Relaxed crystal structures

NaLi2As (P63/mmc), relaxed in r2SCAN:
{"group": "P6_3/mmc", "cell": {"a": 4.793, "c": 7.789}, "sites": [["Na", "2b", 0, 0, 0.25], ["Li", "4f", "1/3", "2/3", 0.5765], ["As", "2c", "1/3", "2/3", 0.25]]}

Rb3Sb (P63/mmc), relaxed in r2SCAN:
{"group": "P6_3/mmc", "cell": {"a": 6.365, "c": 11.246}, "sites": [["Rb", "2b", 0, 0, 0.25], ["Rb", "4f", "1/3", "2/3", 0.5829], ["Sb", "2c", "1/3", "2/3", 0.25]]}

Rb2LiSb (P63/mmc), relaxed in r2SCAN:
{"group": "P6_3/mmc", "cell": {"a": 5.395, "c": 12.137}, "sites": [["Li", "2b", 0, 0, 0.25], ["Rb", "4f", "1/3", "2/3", 0.5887], ["Sb", "2c", "1/3", "2/3", 0.25]]}
